Relaxed structures from a DFT study of the reaction O-H* + O-SiH(NMe2)2* → (O)2SiH(NMe2)* + HNMe2 (later ligand exchange; following O-H* + SiH(NMe2)3 → O-SiH(NMe2)2* + HNMe2; the grafted Si is bonded to one O of the surface) on amorphous InGaZnO4 with 6.9 OH per nm²

They can include metastable forms and reference structures, such as a clean host or a free molecule. Learned potentials proposed many of the starting structures, and made any amorphous part.

A slab (C4Ga12H26In12N2O55SiZn12), relaxed in r2SCAN+rVV10 with the first 49 atoms held:
124
Lattice="10.829 0 0 0.3179 10.7511 0 0 0 27.5" pbc="T T F"
H 6.159 1.301 6.038
H 9.985 6.903 6
O 6.706 1.677 6.732
H 1.831 8.44 6.737
O 10.09 6.826 6.95
O 8.868 9.608 7.05
H 6.772 5.285 7.134
O 2.513 8.651 7.381
H 3.297 10.146 7.561
Zn 3.717 7.121 7.902
Zn 6.086 3.032 8.03
O 6.423 4.947 7.963
O 2.601 5.678 8.016
In 7.698 0.346 8.124
Zn 0.766 6.134 8.088
Ga 9.493 8.29 8.071
O 3.888 10.652 8.162
O 5.386 7.717 8.442
O 4.489 2.702 9.114
O 0.259 7.92 9.051
O 1.716 3.176 9.243
Zn 1.709 9.127 9.236
Ga 4.83 9.322 9.173
O 7.258 2.042 9.269
In 2.622 1.39 9.402
H 9.552 5.044 9.396
O 10.501 5.272 9.447
O 6.345 10.305 9.376
O 8.415 7.617 9.45
In 3.377 4.463 9.578
In 6.727 6.307 9.645
O 9.246 10.389 9.787
O 0.994 0.127 9.881
O 3.435 8.629 10.243
In 5.629 1.426 10.6
O 8.09 4.944 10.619
O 4.987 5.459 10.582
Ga 10.218 0.599 10.681
O 9.913 2.411 10.734
Zn 8.079 2.971 10.749
In 10.23 7.105 10.838
In 7.68 9.351 10.783
In 0.573 3.853 10.89
O 3.678 0.929 11.12
O 2.184 5.177 11.183
Zn 4.381 7.154 11.381
O 6.287 7.765 11.385
O 6.467 2.804 11.964
Zn 2.419 8.977 11.968
O 0.558 8.507 11.887
O 6.588 0.076 11.974
O 1.534 2.355 12.105
O 10.397 5.54 12.208
Zn 5.675 4.568 12.295
Ga 8.675 4.987 12.438
O 9.953 0.341 12.52
O 8.749 8.318 12.466
Ga 2.891 1.195 12.858
O 3.328 7.33 12.918
Ga 7.09 7.545 13.082
Ga 10.262 9.335 13.084
O 8.903 3.306 13.193
O 7.174 5.719 13.216
In 2.333 5.434 13.27
O 3.045 10.117 13.305
In 10.742 2.179 13.426
In 6.541 1.245 13.611
O 4.27 4.593 13.672
O 4.453 1.638 13.873
O 6.002 8.468 14.234
Zn 4.081 8.657 14.179
O 1.621 1.335 14.438
O 0.997 4.072 14.509
Ga 4.724 3.215 14.772
O 1.362 6.609 14.798
O 10.753 9.617 14.834
O 6.609 2.939 15.014
Ga 8.411 3.387 15.005
O 7.721 10.738 15.074
H 1.861 7.329 15.244
Zn 1.832 10.3 15.158
O 9.728 2.114 15.428
O 9.183 4.96 15.505
Ga 7.031 9.135 15.629
Zn 9.194 0.319 15.732
Ga 0.262 5.374 15.719
O 8.35 7.859 15.651
O 2.868 8.75 15.733
H 5.187 6.88 15.791
In 1.456 2.559 16.074
O 3.6 3.088 16.275
H 3.716 6.024 16.28
Zn 10.269 8.43 16.281
H 5.33 5.252 16.426
C 4.774 6.196 16.532
Ga 8.592 6.314 16.646
H 3.232 8.962 16.633
H 3.674 3.835 16.879
O 1.233 0.69 16.984
O 10.421 6.68 16.962
O 1.015 4.298 17.177
O 6.124 9.131 17.186
O 9.908 10.063 17.372
H 0.422 0.464 17.464
O 7.563 5.647 17.926
N 4.943 6.706 17.877
H 0.501 4.355 17.988
H 6.726 6.14 18.021
H 9.217 9.987 18.036
Si 5.218 8.369 18.263
H 4.438 0.327 18.357
N 3.72 9.246 18.369
H 2.37 7.637 18.509
H 2.703 0.454 18.658
H 3.384 5.551 18.74
H 5.016 4.837 18.843
H 1.663 9.233 18.762
C 4.45 5.778 18.884
C 3.911 10.613 18.868
C 2.544 8.615 18.961
H 5.874 8.349 19.6
H 4.575 6.195 19.884
H 4.108 10.623 19.951
H 2.628 8.49 20.051

A slab (C4Ga12H26In12N2O55SiZn12), relaxed in r2SCAN+rVV10 with the first 49 atoms held:
124
Lattice="10.829 0 0 0.3179 10.7511 0 0 0 27.5" pbc="T T F"
H 6.159 1.301 6.038
H 9.985 6.903 6
O 6.706 1.677 6.732
H 1.831 8.44 6.737
O 10.09 6.826 6.95
O 8.868 9.608 7.05
H 6.772 5.285 7.134
O 2.513 8.651 7.381
H 3.297 10.146 7.561
Zn 3.717 7.121 7.902
Zn 6.086 3.032 8.03
O 6.423 4.947 7.963
O 2.601 5.678 8.016
In 7.698 0.346 8.124
Zn 0.766 6.134 8.088
Ga 9.493 8.29 8.071
O 3.888 10.652 8.162
O 5.386 7.717 8.442
O 4.489 2.702 9.114
O 0.259 7.92 9.051
O 1.716 3.176 9.243
Zn 1.709 9.127 9.236
Ga 4.83 9.322 9.173
O 7.258 2.042 9.269
In 2.622 1.39 9.402
H 9.552 5.044 9.396
O 10.501 5.272 9.447
O 6.345 10.305 9.376
O 8.415 7.617 9.45
In 3.377 4.463 9.578
In 6.727 6.307 9.645
O 9.246 10.389 9.787
O 0.994 0.127 9.881
O 3.435 8.629 10.243
In 5.629 1.426 10.6
O 8.09 4.944 10.619
O 4.987 5.459 10.582
Ga 10.218 0.599 10.681
O 9.913 2.411 10.734
Zn 8.079 2.971 10.749
In 10.23 7.105 10.838
In 7.68 9.351 10.783
In 0.573 3.853 10.89
O 3.678 0.929 11.12
O 2.184 5.177 11.183
Zn 4.381 7.154 11.381
O 6.287 7.765 11.385
O 6.467 2.804 11.964
Zn 2.419 8.977 11.968
O 0.564 8.506 11.881
O 6.579 0.074 11.971
O 1.537 2.358 12.115
O 10.4 5.536 12.211
Zn 5.677 4.576 12.288
Ga 8.678 4.978 12.435
O 8.762 8.321 12.432
O 9.959 0.345 12.518
Ga 2.894 1.192 12.86
O 3.301 7.321 12.904
Ga 7.115 7.541 13.091
Ga 10.267 9.337 13.074
O 8.909 3.3 13.196
O 7.182 5.712 13.215
In 2.307 5.432 13.273
O 3.058 10.109 13.319
In 10.752 2.175 13.442
In 6.523 1.25 13.601
O 4.266 4.619 13.66
O 4.443 1.664 13.873
O 5.988 8.47 14.212
Zn 4.076 8.607 14.177
O 1.637 1.336 14.45
O 0.969 4.054 14.526
Ga 4.733 3.249 14.758
O 1.317 6.583 14.808
O 10.794 9.632 14.814
O 7.428 0.016 15.043
O 6.597 2.928 15.023
Ga 8.399 3.343 14.999
H 1.838 7.301 15.242
Zn 1.877 10.296 15.16
O 9.734 2.098 15.435
O 8.41 7.865 15.374
Ga 7.087 9.135 15.544
O 9.133 4.903 15.571
Zn 9.219 0.303 15.733
Ga 0.219 5.349 15.742
O 2.811 8.658 15.704
In 1.508 2.565 16.086
Zn 10.301 8.406 16.207
O 3.623 3.194 16.273
Ga 8.503 6.375 16.49
H 4.362 0.087 16.629
H 3.168 8.758 16.617
H 3.681 3.971 16.84
O 10.324 6.676 16.94
O 1.354 0.692 17.01
O 0.997 4.294 17.188
O 6.338 9.013 17.194
O 9.9 10.005 17.343
H 0.564 0.464 17.519
H 5.708 1.859 17.6
O 7.14 6.125 17.613
H 4.72 7.101 17.652
H 6.74 6.993 17.761
Si 5.156 9.982 17.755
H 0.505 4.338 18.012
H 9.188 9.903 17.982
H 3.072 6.999 18.286
N 3.905 8.923 18.321
C 4.05 7.477 18.424
C 5.93 1.588 18.633
H 7.026 1.537 18.741
H 1.874 9.017 18.879
N 5.291 0.332 18.977
H 2.785 10.517 19.1
C 2.844 9.433 19.18
H 5.575 2.398 19.281
H 4.438 7.163 19.403
H 3.014 9.162 20.231
C 5.861 10.659 20.338
H 5.387 9.695 20.529
H 6.937 10.553 20.545
H 5.14 0.633 21.055

A slab (C4Ga12H26In12N2O55SiZn12), relaxed in r2SCAN+rVV10 with the first 49 atoms held:
124
Lattice="10.829 0 0 0.3179 10.7511 0 0 0 27.5" pbc="T T F"
H 6.159 1.301 6.038
H 9.985 6.903 6
O 6.706 1.677 6.732
H 1.831 8.44 6.737
O 10.09 6.826 6.95
O 8.868 9.608 7.05
H 6.772 5.285 7.134
O 2.513 8.651 7.381
H 3.297 10.146 7.561
Zn 3.717 7.121 7.902
Zn 6.086 3.032 8.03
O 6.423 4.947 7.963
O 2.601 5.678 8.016
In 7.698 0.346 8.124
Zn 0.766 6.134 8.088
Ga 9.493 8.29 8.071
O 3.888 10.652 8.162
O 5.386 7.717 8.442
O 4.489 2.702 9.114
O 0.259 7.92 9.051
O 1.716 3.176 9.243
Zn 1.709 9.127 9.236
Ga 4.83 9.322 9.173
O 7.258 2.042 9.269
In 2.622 1.39 9.402
H 9.552 5.044 9.396
O 10.501 5.272 9.447
O 6.345 10.305 9.376
O 8.415 7.617 9.45
In 3.377 4.463 9.578
In 6.727 6.307 9.645
O 9.246 10.389 9.787
O 0.994 0.127 9.881
O 3.435 8.629 10.243
In 5.629 1.426 10.6
O 8.09 4.944 10.619
O 4.987 5.459 10.582
Ga 10.218 0.599 10.681
O 9.913 2.411 10.734
Zn 8.079 2.971 10.749
In 10.23 7.105 10.838
In 7.68 9.351 10.783
In 0.573 3.853 10.89
O 3.678 0.929 11.12
O 2.184 5.177 11.183
Zn 4.381 7.154 11.381
O 6.287 7.765 11.385
O 6.467 2.804 11.964
Zn 2.419 8.977 11.968
O 0.563 8.506 11.881
O 6.58 0.074 11.971
O 1.537 2.359 12.116
O 10.399 5.536 12.211
Zn 5.677 4.577 12.287
Ga 8.678 4.979 12.435
O 8.761 8.321 12.435
O 9.959 0.346 12.519
Ga 2.895 1.193 12.859
O 3.302 7.321 12.904
Ga 7.114 7.542 13.092
Ga 10.267 9.338 13.075
O 8.909 3.303 13.201
O 7.182 5.713 13.215
In 2.308 5.431 13.272
O 3.06 10.109 13.317
In 10.752 2.175 13.444
In 6.529 1.251 13.601
O 4.266 4.617 13.66
O 4.445 1.661 13.873
O 5.991 8.468 14.22
Zn 4.08 8.609 14.173
O 1.638 1.336 14.45
O 0.968 4.053 14.528
Ga 4.732 3.245 14.756
O 1.318 6.582 14.804
O 10.796 9.633 14.814
O 7.434 0.015 15.041
O 6.598 2.928 15.025
Ga 8.4 3.346 15.004
H 1.84 7.301 15.236
Zn 1.88 10.296 15.157
O 9.735 2.1 15.437
O 8.413 7.864 15.385
Ga 7.092 9.137 15.55
O 9.132 4.904 15.584
Zn 9.223 0.304 15.734
Ga 0.223 5.348 15.744
O 2.811 8.656 15.696
In 1.508 2.564 16.087
Zn 10.307 8.407 16.207
O 3.622 3.195 16.271
Ga 8.513 6.38 16.509
H 4.363 0.076 16.625
H 3.171 8.752 16.608
H 3.678 3.976 16.833
O 10.338 6.679 16.942
O 1.361 0.691 17.013
O 1.001 4.293 17.19
O 6.353 9.028 17.206
O 9.905 10.005 17.344
H 0.573 0.463 17.524
H 5.668 1.86 17.626
H 4.744 7.094 17.603
O 7.171 6.144 17.657
H 6.77 7.014 17.795
Si 5.149 9.975 17.758
H 0.51 4.341 18.015
H 9.19 9.902 17.98
H 3.086 6.969 18.205
N 3.91 8.894 18.307
C 4.059 7.446 18.373
C 5.822 1.617 18.678
H 1.863 8.982 18.807
H 6.904 1.637 18.877
N 5.239 0.327 18.992
H 2.778 10.462 19.121
C 2.827 9.376 19.154
H 5.364 2.412 19.28
H 4.433 7.109 19.349
H 2.962 9.057 20.197
C 5.735 10.68 20.371
H 5.307 9.69 20.539
H 6.796 10.64 20.655
H 4.921 0.633 21.051

A slab (C4Ga12H26In12N2O55SiZn12), relaxed in r2SCAN+rVV10 with the first 49 atoms held:
124
Lattice="10.829 0 0 0.3179 10.7511 0 0 0 27.5" pbc="T T F"
H 6.159 1.301 6.038
H 9.985 6.903 6
O 6.706 1.677 6.732
H 1.832 8.44 6.737
O 10.09 6.826 6.95
O 8.868 9.608 7.05
H 6.772 5.285 7.134
O 2.513 8.651 7.381
H 3.297 10.146 7.561
Zn 3.717 7.121 7.902
Zn 6.086 3.032 8.03
O 6.423 4.947 7.963
O 2.601 5.678 8.016
In 7.698 0.346 8.124
Zn 0.766 6.134 8.088
Ga 9.493 8.29 8.071
O 3.888 10.652 8.162
O 5.386 7.717 8.442
O 4.489 2.702 9.114
O 0.259 7.92 9.051
O 1.716 3.176 9.243
Zn 1.709 9.127 9.236
Ga 4.83 9.322 9.173
O 7.258 2.042 9.269
In 2.622 1.39 9.402
H 9.552 5.044 9.396
O 10.501 5.272 9.447
O 8.415 7.617 9.45
O 6.345 10.305 9.376
In 3.377 4.463 9.578
In 6.727 6.307 9.645
O 9.246 10.39 9.787
O 0.994 0.127 9.881
O 3.435 8.628 10.243
In 5.629 1.426 10.6
O 8.09 4.944 10.619
O 4.987 5.459 10.582
Ga 10.218 0.599 10.681
O 9.913 2.411 10.734
Zn 8.079 2.971 10.749
In 10.23 7.105 10.838
In 7.68 9.351 10.783
In 0.573 3.853 10.89
O 3.678 0.929 11.12
O 2.184 5.177 11.183
Zn 4.381 7.154 11.381
O 6.286 7.765 11.385
O 6.467 2.804 11.964
Zn 2.419 8.978 11.968
O 0.561 8.507 11.885
O 6.598 0.078 11.967
O 1.521 2.363 12.131
O 10.385 5.522 12.207
Zn 5.685 4.575 12.282
O 9.968 0.358 12.533
Ga 8.674 4.933 12.474
O 8.768 8.319 12.482
Ga 2.891 1.19 12.857
O 3.334 7.329 12.917
Ga 7.108 7.532 13.053
Ga 10.289 9.353 13.093
O 7.177 5.714 13.216
O 8.891 3.312 13.342
In 2.322 5.433 13.261
O 3.05 10.105 13.323
In 10.745 2.222 13.493
In 6.627 1.296 13.574
O 4.237 4.556 13.601
O 4.485 1.588 13.825
Zn 4.145 8.641 14.149
O 6.06 8.412 14.249
O 1.644 1.352 14.461
O 1.01 4.078 14.54
Ga 4.715 3.182 14.692
O 1.354 6.624 14.778
O 10.829 9.623 14.842
O 6.585 2.977 14.929
O 7.503 0.017 15.01
Ga 8.387 3.396 15.238
H 1.889 7.304 15.239
Zn 1.94 10.31 15.19
O 9.776 2.143 15.516
O 9.162 5.049 15.583
Ga 6.979 9.248 15.629
Zn 9.283 0.321 15.708
Ga 0.277 5.391 15.732
H 5.999 5.57 15.697
O 2.957 8.707 15.741
H 4.29 5.932 15.917
O 8.33 8.058 15.987
In 1.598 2.583 16.109
O 3.708 3.081 16.252
C 5.257 5.905 16.429
Zn 10.361 8.516 16.358
H 3.506 8.857 16.523
Ga 8.685 6.434 16.739
H 5.5 6.927 16.744
H 4.121 3.706 16.905
O 5.69 9.522 16.887
O 1.514 0.702 17.039
O 10.512 6.744 16.99
H 5.51 10.457 17.023
O 1.054 4.324 17.162
H 7.299 1.187 17.254
H 5.825 2.148 17.263
O 10.101 10.184 17.408
H 0.714 0.457 17.528
N 7.598 3.253 17.606
N 5.188 4.99 17.583
C 6.793 2.023 17.744
H 9.41 2.227 17.963
H 3.208 5.542 18.044
H 0.739 4.465 18.058
H 9.431 10.093 18.091
O 7.719 5.925 18.166
H 9.464 3.967 18.288
Si 6.748 4.658 18.302
C 8.852 3.071 18.373
C 4.183 5.497 18.538
H 6.643 1.765 18.801
H 4.43 6.505 18.894
H 8.651 2.88 19.436
H 4.106 4.829 19.396
H 6.481 4.31 19.72

A slab (C4Ga12H26In12N2O55SiZn12), relaxed in r2SCAN+rVV10 with the first 49 atoms held:
124
Lattice="10.829 0 0 0.3179 10.7511 0 0 0 30" pbc="T T F"
H 6.159 1.301 6.038
H 9.985 6.903 6
O 6.706 1.677 6.732
H 1.832 8.44 6.737
O 10.09 6.826 6.95
O 8.868 9.608 7.05
H 6.772 5.285 7.134
O 2.513 8.651 7.381
H 3.297 10.146 7.561
Zn 3.717 7.121 7.902
Zn 6.086 3.032 8.03
O 6.423 4.947 7.963
O 2.601 5.678 8.016
In 7.698 0.346 8.124
Zn 0.766 6.134 8.088
Ga 9.493 8.29 8.071
O 3.888 10.652 8.162
O 5.386 7.717 8.442
O 4.489 2.702 9.114
O 0.259 7.92 9.051
O 1.716 3.176 9.243
Zn 1.709 9.127 9.236
Ga 4.83 9.322 9.173
O 7.258 2.042 9.269
In 2.622 1.39 9.402
H 9.552 5.044 9.396
O 10.501 5.272 9.447
O 8.415 7.617 9.45
O 6.345 10.305 9.376
In 3.377 4.463 9.578
In 6.727 6.307 9.645
O 9.246 10.39 9.787
O 0.994 0.127 9.881
O 3.435 8.628 10.243
In 5.629 1.426 10.6
O 8.09 4.944 10.619
O 4.987 5.459 10.582
Ga 10.218 0.599 10.681
O 9.913 2.411 10.734
Zn 8.079 2.971 10.749
In 10.23 7.105 10.838
In 7.68 9.351 10.783
In 0.573 3.853 10.89
O 3.678 0.929 11.12
O 2.184 5.177 11.183
Zn 4.381 7.154 11.381
O 6.286 7.765 11.385
O 6.467 2.804 11.964
Zn 2.419 8.978 11.968
O 0.561 8.507 11.886
O 6.597 0.077 11.967
O 1.521 2.362 12.13
O 10.385 5.522 12.207
Zn 5.685 4.575 12.282
O 9.968 0.357 12.533
Ga 8.673 4.934 12.474
O 8.768 8.319 12.483
Ga 2.891 1.189 12.856
O 3.334 7.329 12.917
Ga 7.107 7.532 13.053
Ga 10.289 9.353 13.094
O 7.177 5.714 13.217
O 8.891 3.312 13.341
In 2.322 5.433 13.261
O 3.05 10.105 13.324
In 10.745 2.222 13.492
In 6.627 1.296 13.574
O 4.237 4.556 13.601
O 4.484 1.587 13.825
O 6.06 8.413 14.25
Zn 4.144 8.641 14.15
O 1.643 1.352 14.46
O 1.009 4.079 14.54
Ga 4.715 3.182 14.691
O 1.354 6.624 14.779
O 10.828 9.623 14.844
O 6.585 2.977 14.929
O 7.504 0.017 15.01
Ga 8.387 3.396 15.237
H 1.887 7.307 15.239
Zn 1.938 10.311 15.189
O 9.777 2.145 15.516
O 9.161 5.05 15.584
Ga 6.978 9.25 15.631
Zn 9.284 0.323 15.705
Ga 0.276 5.392 15.732
H 5.998 5.567 15.698
O 2.954 8.707 15.74
H 4.289 5.929 15.919
O 8.327 8.058 15.991
In 1.598 2.584 16.108
O 3.708 3.081 16.251
C 5.256 5.901 16.431
Zn 10.354 8.519 16.362
H 3.5 8.855 16.525
Ga 8.682 6.434 16.741
H 5.5 6.923 16.747
H 4.124 3.705 16.904
O 5.687 9.524 16.887
O 1.516 0.705 17.039
O 10.509 6.745 16.991
H 5.506 10.458 17.023
H 7.302 1.183 17.247
O 1.053 4.326 17.162
H 5.826 2.142 17.265
O 10.105 10.192 17.407
H 0.713 0.46 17.524
N 7.599 3.248 17.605
N 5.186 4.983 17.584
C 6.797 2.017 17.741
H 9.415 2.229 17.96
H 3.206 5.53 18.046
H 0.735 4.466 18.056
H 9.441 10.118 18.098
O 7.716 5.918 18.166
H 9.463 3.968 18.289
Si 6.747 4.651 18.301
C 8.854 3.07 18.371
C 4.182 5.488 18.54
H 6.65 1.755 18.798
H 4.427 6.496 18.897
H 8.653 2.877 19.434
H 4.106 4.819 19.397
H 6.48 4.3 19.719

A slab (C2Ga12H19In12NO55SiZn12), relaxed in r2SCAN+rVV10 with the first 49 atoms held:
114
Lattice="10.829 0 0 0.3179 10.7511 0 0 0 30" pbc="T T F"
H 6.159 1.301 6.038
H 9.985 6.903 6
O 6.706 1.677 6.732
H 1.832 8.44 6.737
O 10.09 6.826 6.95
O 8.868 9.608 7.05
H 6.772 5.285 7.134
O 2.513 8.651 7.381
H 3.297 10.146 7.561
Zn 3.717 7.121 7.902
Zn 6.086 3.032 8.03
O 6.423 4.947 7.963
O 2.601 5.678 8.016
In 7.698 0.346 8.124
Zn 0.766 6.134 8.088
Ga 9.493 8.29 8.071
O 3.888 10.652 8.162
O 5.386 7.717 8.442
O 4.489 2.702 9.114
O 0.259 7.92 9.051
O 1.716 3.176 9.243
Zn 1.709 9.127 9.236
Ga 4.83 9.322 9.173
O 7.258 2.042 9.269
In 2.622 1.39 9.402
H 9.552 5.044 9.396
O 10.501 5.272 9.447
O 8.415 7.617 9.45
O 6.345 10.305 9.376
In 3.377 4.463 9.578
In 6.727 6.307 9.645
O 9.246 10.39 9.787
O 0.994 0.127 9.881
O 3.435 8.628 10.243
In 5.629 1.426 10.6
O 8.09 4.944 10.619
O 4.987 5.459 10.582
Ga 10.218 0.599 10.681
O 9.913 2.411 10.734
Zn 8.079 2.971 10.749
In 10.23 7.105 10.838
In 7.68 9.351 10.783
In 0.573 3.853 10.89
O 3.678 0.929 11.12
O 2.184 5.177 11.183
Zn 4.381 7.154 11.381
O 6.286 7.765 11.385
O 6.467 2.804 11.964
Zn 2.419 8.978 11.968
O 0.57 8.503 11.879
O 6.584 0.078 11.966
O 1.54 2.366 12.123
O 10.392 5.532 12.211
Zn 5.662 4.572 12.3
Ga 8.669 4.976 12.434
O 8.778 8.324 12.412
O 9.959 0.348 12.519
Ga 2.891 1.19 12.862
O 3.307 7.312 12.907
Ga 7.143 7.55 13.099
Ga 10.28 9.339 13.073
O 8.903 3.307 13.221
O 7.174 5.715 13.218
In 2.3 5.425 13.271
O 3.047 10.109 13.321
In 10.749 2.176 13.439
In 6.541 1.266 13.589
O 4.242 4.575 13.665
O 4.452 1.629 13.869
Zn 4.103 8.63 14.136
O 6.01 8.501 14.205
O 1.628 1.333 14.457
O 0.939 4.064 14.533
Ga 4.699 3.205 14.776
O 1.307 6.589 14.799
O 10.832 9.64 14.807
O 7.483 0.033 15.002
O 6.583 2.935 15.027
Ga 8.387 3.348 15.021
H 1.839 7.313 15.208
Zn 1.916 10.296 15.207
O 8.425 7.85 15.259
O 9.752 2.123 15.456
Ga 7.134 9.172 15.52
O 9.088 4.903 15.649
H 5.126 6.566 15.598
Zn 9.258 0.319 15.737
Ga 0.206 5.353 15.748
O 2.883 8.657 15.694
In 1.43 2.545 16.1
H 3.538 5.983 16.101
Zn 10.329 8.419 16.182
O 3.567 3.077 16.269
C 4.558 6.175 16.447
Ga 8.513 6.445 16.477
H 3.351 8.503 16.536
H 5.037 5.217 16.724
H 3.664 3.808 16.888
O 10.329 6.702 16.929
O 1.324 0.66 17.01
O 0.974 4.295 17.194
O 6.499 9.052 17.206
O 9.855 9.98 17.326
H 0.58 0.407 17.57
N 4.547 7.107 17.561
O 7.205 6.499 17.692
H 9.101 9.872 17.915
H 0.496 4.353 18.026
Si 6.135 7.691 18.007
H 2.6 6.66 18.22
C 3.627 6.668 18.603
H 3.855 5.653 18.967
H 3.668 7.346 19.456
H 6.089 7.986 19.456

A slab (C2Ga12H19In12NO55SiZn12), relaxed in r2SCAN+rVV10 with the first 49 atoms held:
114
Lattice="10.829 0 0 0.3179 10.7511 0 0 0 30" pbc="T T F"
H 6.159 1.301 6.038
H 9.985 6.903 6
O 6.706 1.677 6.732
H 1.832 8.44 6.737
O 10.09 6.826 6.95
O 8.868 9.608 7.05
H 6.772 5.285 7.134
O 2.513 8.651 7.381
H 3.297 10.146 7.561
Zn 3.717 7.121 7.902
Zn 6.086 3.032 8.03
O 6.423 4.947 7.963
O 2.601 5.678 8.016
In 7.698 0.346 8.124
Zn 0.766 6.134 8.088
Ga 9.493 8.29 8.071
O 3.888 10.652 8.162
O 5.386 7.717 8.442
O 4.489 2.702 9.114
O 0.259 7.92 9.051
O 1.716 3.176 9.243
Zn 1.709 9.127 9.236
Ga 4.83 9.322 9.173
O 7.258 2.042 9.269
In 2.622 1.39 9.402
H 9.552 5.044 9.396
O 10.501 5.272 9.447
O 8.415 7.617 9.45
O 6.345 10.305 9.376
In 3.377 4.463 9.578
In 6.727 6.307 9.645
O 9.246 10.39 9.787
O 0.994 0.127 9.881
O 3.435 8.628 10.243
In 5.629 1.426 10.6
O 8.09 4.944 10.619
O 4.987 5.459 10.582
Ga 10.218 0.599 10.681
O 9.913 2.411 10.734
Zn 8.079 2.971 10.749
In 10.23 7.105 10.838
In 7.68 9.351 10.783
In 0.573 3.853 10.89
O 3.678 0.929 11.12
O 2.184 5.177 11.183
Zn 4.381 7.154 11.381
O 6.286 7.765 11.385
O 6.467 2.804 11.964
Zn 2.419 8.978 11.968
O 0.575 8.497 11.881
O 6.576 0.074 11.965
O 1.542 2.364 12.123
O 10.394 5.531 12.215
Zn 5.667 4.581 12.299
Ga 8.671 4.973 12.434
O 8.785 8.326 12.392
O 9.967 0.344 12.519
Ga 2.89 1.189 12.859
O 3.294 7.31 12.9
Ga 7.156 7.556 13.118
Ga 10.283 9.336 13.07
O 8.9 3.288 13.196
O 7.177 5.716 13.215
In 2.294 5.431 13.276
O 3.041 10.111 13.324
In 10.751 2.171 13.437
In 6.529 1.269 13.579
O 4.25 4.604 13.675
O 4.442 1.641 13.871
Zn 4.092 8.613 14.134
O 5.991 8.511 14.203
O 1.631 1.337 14.464
O 0.941 4.067 14.528
Ga 4.703 3.222 14.767
O 1.296 6.592 14.82
O 10.837 9.632 14.808
O 7.491 0.048 14.98
O 6.577 2.932 15.024
Ga 8.38 3.321 14.993
O 8.396 7.855 15.145
H 1.839 7.301 15.237
Zn 1.92 10.294 15.201
O 9.751 2.119 15.449
Ga 7.128 9.194 15.493
O 9.076 4.896 15.564
Zn 9.264 0.318 15.737
Ga 0.174 5.351 15.734
O 2.894 8.658 15.704
In 1.45 2.564 16.095
Zn 10.297 8.408 16.164
O 3.581 3.125 16.268
Ga 8.432 6.428 16.339
H 4.602 5.879 16.439
H 3.412 8.536 16.523
H 3.712 3.825 16.917
O 10.224 6.691 16.897
O 1.342 0.678 17.014
H 2.968 6.211 17.044
O 0.92 4.296 17.19
O 6.635 9.095 17.232
C 4.024 6.152 17.324
O 9.798 9.954 17.313
O 6.974 6.421 17.383
H 0.618 0.439 17.606
N 4.48 7.432 17.837
H 9 9.836 17.841
H 0.42 4.334 18.01
Si 6.198 7.724 17.981
H 4.123 5.348 18.078
H 2.606 8.037 18.592
C 3.641 7.915 18.933
H 3.995 8.887 19.279
H 6.504 7.913 19.421
H 3.633 7.227 19.79

A slab (C2Ga12H19In12NO55SiZn12), relaxed in r2SCAN+rVV10 with the first 49 atoms held:
114
Lattice="10.829 0 0 0.3179 10.7511 0 0 0 30" pbc="T T F"
H 6.159 1.301 6.038
H 9.985 6.903 6
O 6.706 1.677 6.732
H 1.832 8.44 6.737
O 10.09 6.826 6.95
O 8.868 9.608 7.05
H 6.772 5.285 7.134
O 2.513 8.651 7.381
H 3.297 10.146 7.561
Zn 3.717 7.121 7.902
Zn 6.086 3.032 8.03
O 6.423 4.947 7.963
O 2.601 5.678 8.016
In 7.698 0.346 8.124
Zn 0.766 6.134 8.088
Ga 9.493 8.29 8.071
O 3.888 10.652 8.162
O 5.386 7.717 8.442
O 4.489 2.702 9.114
O 0.259 7.92 9.051
O 1.716 3.176 9.243
Zn 1.709 9.127 9.236
Ga 4.83 9.322 9.173
O 7.258 2.042 9.269
In 2.622 1.39 9.402
H 9.552 5.044 9.396
O 10.501 5.272 9.447
O 8.415 7.617 9.45
O 6.345 10.305 9.376
In 3.377 4.463 9.578
In 6.727 6.307 9.645
O 9.246 10.39 9.787
O 0.994 0.127 9.881
O 3.435 8.628 10.243
In 5.629 1.426 10.6
O 8.09 4.944 10.619
O 4.987 5.459 10.582
Ga 10.218 0.599 10.681
O 9.913 2.411 10.734
Zn 8.079 2.971 10.749
In 10.23 7.105 10.838
In 7.68 9.351 10.783
In 0.573 3.853 10.89
O 3.678 0.929 11.12
O 2.184 5.177 11.183
Zn 4.381 7.154 11.381
O 6.286 7.765 11.385
O 6.467 2.804 11.964
Zn 2.419 8.978 11.968
O 0.574 8.496 11.883
O 6.61 0.092 11.967
O 1.536 2.358 12.118
O 10.398 5.537 12.216
Zn 5.671 4.575 12.289
Ga 8.674 4.981 12.433
O 8.782 8.319 12.407
O 9.965 0.342 12.52
Ga 2.885 1.185 12.861
O 3.294 7.315 12.907
Ga 7.138 7.552 13.09
Ga 10.279 9.334 13.068
O 8.903 3.297 13.187
O 7.18 5.72 13.218
In 2.293 5.435 13.279
O 3.034 10.105 13.334
In 10.745 2.175 13.438
In 6.504 1.248 13.604
O 4.245 4.603 13.648
O 4.427 1.651 13.887
O 5.997 8.588 14.087
Zn 4.086 8.595 14.17
O 1.623 1.341 14.457
O 0.945 4.064 14.532
Ga 4.71 3.247 14.761
O 10.794 9.627 14.816
O 1.313 6.578 14.854
O 6.576 2.937 15.009
Ga 8.377 3.33 14.982
O 7.392 0.055 15.108
Zn 1.879 10.301 15.181
H 1.839 7.289 15.287
O 8.363 7.873 15.265
O 9.719 2.099 15.431
Ga 7.036 9.169 15.505
O 9.091 4.9 15.55
Zn 9.215 0.305 15.739
Ga 0.174 5.343 15.749
O 2.857 8.681 15.733
H 4.953 6.681 15.95
In 1.485 2.566 16.091
Zn 10.262 8.397 16.182
O 3.597 3.19 16.273
Ga 8.429 6.394 16.401
H 3.264 8.688 16.61
H 3.685 3.941 16.872
O 10.224 6.676 16.929
O 1.365 0.684 17.009
O 6.108 8.756 17.007
O 0.911 4.274 17.197
H 3.146 5.937 17.233
Si 5.648 7.199 17.169
O 9.873 9.98 17.331
O 6.958 6.249 17.419
H 0.609 0.444 17.561
H 0.402 4.292 18.012
H 9.179 9.895 17.991
C 3.344 6.176 18.281
N 4.435 7.119 18.374
H 2.418 6.608 18.681
H 3.531 5.24 18.834
C 4.669 7.62 19.715
H 5.474 8.356 19.702
H 3.77 8.111 20.104
H 4.944 6.818 20.414
